Relaxed crystal structures

K3MoO3F3 (R3), relaxed in r2SCAN:
{"group": "R3", "cell": {"a": 6.232, "c": 15.192}, "sites": [["K", "3a", 0, 0, 0], ["K", "3a", 0, 0, 0.2385], ["K", "3a", 0, 0, 0.5043], ["Mo", "3a", 0, 0, 0.7486], ["O", "9b", 0.0517, 0.4518, 0.4647], ["F", "9b", 0.1212, 0.7179, 0.3181]]}

MoO3 (Pc), relaxed in r2SCAN:
{"group": "Pc", "cell": {"a": 7.576, "b": 5.276, "c": 5.411, "beta": 90.76}, "sites": [["Mo", "2a", 0.975, 0.2356, 0.05], ["Mo", "2a", 0.4748, 0.25, 0.0546], ["O", "2a", 0.7493, 0.8174, 0.4955], ["O", "2a", 0.2499, 0.6819, 0.5133], ["O", "2a", 0.9671, 0.4667, 0.281], ["O", "2a", 0.0336, 0.0361, 0.7231], ["O", "2a", 0.5339, 0.4635, 0.2902], ["O", "2a", 0.4659, 0.0366, 0.7187]]}

MoO3 (Cc), relaxed in r2SCAN:
{"group": "Cc", "cell": {"a": 9.276, "b": 5.287, "c": 5.408, "beta": 125.06}, "sites": [["Mo", "4a", 0.025, 0.2354, 0.975], ["O", "4a", 0.9671, 0.9647, 0.7449], ["O", "4a", 0.0315, 0.4677, 0.7514], ["O", "4a", 0.2501, 0.1843, 0.247]]}

K2MoO3F2 (Pna21), relaxed in r2SCAN:
{"group": "Pna2_1", "cell": {"a": 7.421, "b": 11.549, "c": 5.739}, "sites": [["K", "4a", 1.0118, 0.2254, 0.75], ["K", "4a", 0.3408, 0.9089, 0.7535], ["Mo", "4a", 0.1735, 0.0519, 0.2734], ["O", "4a", -0.0038, 0.0055, 0.4632], ["O", "4a", 0.3114, 0.125, 0.4678], ["O", "4a", 0.2878, 0.92, 0.2331], ["F", "4a", 0.3072, 0.1181, -0.0072], ["F", "4a", 1.0209, 0.1947, 0.2029]]}

MoO3 (P31m), relaxed in r2SCAN:
{"group": "P31m", "cell": {"a": 7.327, "c": 3.965}, "sites": [["Mo", "3c", 0.5378, 0, 0.052], ["O", "3c", 0.5148, 0, 0.4839], ["O", "6d", 0.4247, 0.2055, -0.0165]]}

MoO3 (P31c), relaxed in r2SCAN:
{"group": "P31c", "cell": {"a": 7.311, "c": 7.861}, "sites": [["Mo", "6c", 0.5358, -0.0047, 0.026], ["O", "6c", 0.4971, -0.0345, 0.2427], ["O", "6c", 0.4246, 0.2064, 0.011], ["O", "6c", 0.2193, -0.204, -0.0257]]}

MoO3 (P31m), relaxed in PBEsol:
{"group": "P31m", "cell": {"a": 7.318, "c": 3.935}, "sites": [["Mo", "3c", 0.4644, 0, 0], ["O", "3c", 0.4859, 0, 0.4379], ["O", "6d", 0.2055, 0.7799, 0.935]]}

MoO2F2 (R3), relaxed in r2SCAN:
{"group": "R3", "cell": {"a": 14.489, "c": 4.092}, "sites": [["Mo", "9b", 0.1668, 0.1067, 0.07], ["O", "9b", 0.168, 0.1099, 0.4826], ["O", "9b", 0.0339, 0.1136, -0.0022], ["F", "9b", 0.2268, 0.2501, 0.968], ["F", "9b", 0.2916, 0.1089, 0.9722]]}

MoO2F2 (R3m), relaxed in r2SCAN:
{"group": "R3m", "cell": {"a": 11.178, "c": 6.799}, "sites": [["Mo", "9b", 0.1571, -0.1571, 0.38], ["O", "18c", 0.7496, 0.754, 0.5069], ["F", "9b", 0.2462, -0.2462, 0.4736], ["F", "9b", 0.098, -0.098, 0.1677]]}

MoO2F2 (Cc), relaxed in r2SCAN:
{"group": "Cc", "cell": {"a": 11.084, "b": 10.736, "c": 7.712, "beta": 92.33}, "sites": [["Mo", "4a", 0, 0.0073, 0], ["Mo", "4a", 0.0085, 0.4775, 0.0129], ["Mo", "4a", 0.24, 0.2458, 0.5365], ["O", "4a", 0.0164, 0.0361, 0.2875], ["O", "4a", 0.0187, 0.4607, 0.7925], ["O", "4a", 0.1266, 0.3527, 0.5007], ["O", "4a", 0.1637, 0.1093, 0.573], ["O", "4a", 0.3758, 0.3975, 0.4916], ["O", "4a", 0.4158, 0.1428, 0.571], ["F", "4a", 0.1182, 0.128, 0.0163], ["F", "4a", 0.1567, 0.4162, 0.0895], ["F", "4a", 0.2805, 0.2155, 0.3113], ["F", "4a", 0.2867, 0.2902, 0.7601], ["F", "4a", 0.3964, 0.1034, 0.0105], ["F", "4a", 0.4331, 0.3636, 0.0849]]}
